Relaxed structures from a DFT study of perovskite CaTiO3; (110) film clamped to the lattice of SrRuO3

They can include metastable forms, forms that only their symmetry keeps from distorting, and reference structures, such as a clean host or a free molecule. Many lattices were held, and may come from another functional. Learned potentials proposed many of the starting structures, and made any amorphous part.

A crystal, started in the perovskite structure (CaTiO3), relaxed in PBEsol while clamped as a (110) film:
{"group": "Pna2_1", "cell": {"a": 5.516, "b": 5.256, "c": 7.8}, "sites": [["Ca", "4a", 0.0496, 0.9852, 0.0114], ["O", "4a", 0.0208, 0.5784, 0.5012], ["O", "4a", 0.2085, 0.206, 0.2952], ["O", "4a", 0.2089, 0.2078, 0.7116], ["Ti", "4a", 0.0062, 0.4949, 0.7683]]}

A crystal, started in the perovskite structure (CaTiO3), relaxed in r2SCAN+rVV10 while clamped as a (110) film:
{"group": "Pna2_1", "cell": {"a": 5.529, "b": 5.262, "c": 7.819}, "sites": [["Ca", "4a", 0.0483, 0.9858, 0.0114], ["O", "4a", 0.0199, 0.5761, 0.5012], ["O", "4a", 0.2081, 0.2055, 0.2941], ["O", "4a", 0.2089, 0.2076, 0.7131], ["Ti", "4a", 0.0056, 0.4952, 0.7679]]}

A crystal, started in the perovskite structure (CaTiO3), relaxed in LDA while clamped as a (110) film:
{"group": "Pna2_1", "cell": {"a": 5.465, "b": 5.193, "c": 7.728}, "sites": [["Ca", "4a", 0.0518, 0.9852, 0.0108], ["O", "4a", 0.0215, 0.5785, 0.5027], ["O", "4a", 0.2053, 0.2035, 0.296], ["O", "4a", 0.2078, 0.205, 0.7118], ["Ti", "4a", 0.0039, 0.496, 0.7662]]}
